Relaxed surfaces of Zr2InN (P63/mmc)

Miller indices refer to the conventional cell with roughly a = 3.3 Å, c = 14.9 Å. A slab's termination, or an adsorbate's site, needn't be the most stable one. Unless it was free, the lattice is the bulk crystal's, which may come from another functional.

A (0001) slab with In beyond the crystal's formula (In3N2Zr4), relaxed in r2SCAN:
9
Lattice="3.2897 0 0 -1.6448 2.8489 0 0 0 29.9155" pbc="T T F"
In 1.645 0.95 7.47
Zr 0 1.899 9.976
N 0 0 11.243
Zr 1.645 0.95 12.481
In 0 1.899 14.958
Zr 1.645 0.95 17.434
N 0 0 18.672
Zr 0 1.899 19.94
In 1.645 0.95 22.445

A (0001) slab with NZr2 beyond the crystal's formula (In2N3Zr6), relaxed in r2SCAN:
11
Lattice="3.2897 0 0 -1.6448 2.8489 0 0 0 32.4189" pbc="T T F"
Zr 0 1.899 7.536
N 0 0 8.772
Zr 1.645 0.95 9.994
In 0 1.899 12.479
Zr 1.645 0.95 14.954
N 0 0 16.209
Zr 0 1.899 17.465
In 1.645 0.95 19.94
Zr 0 1.899 22.425
N 0 0 23.647
Zr 1.645 0.95 24.883
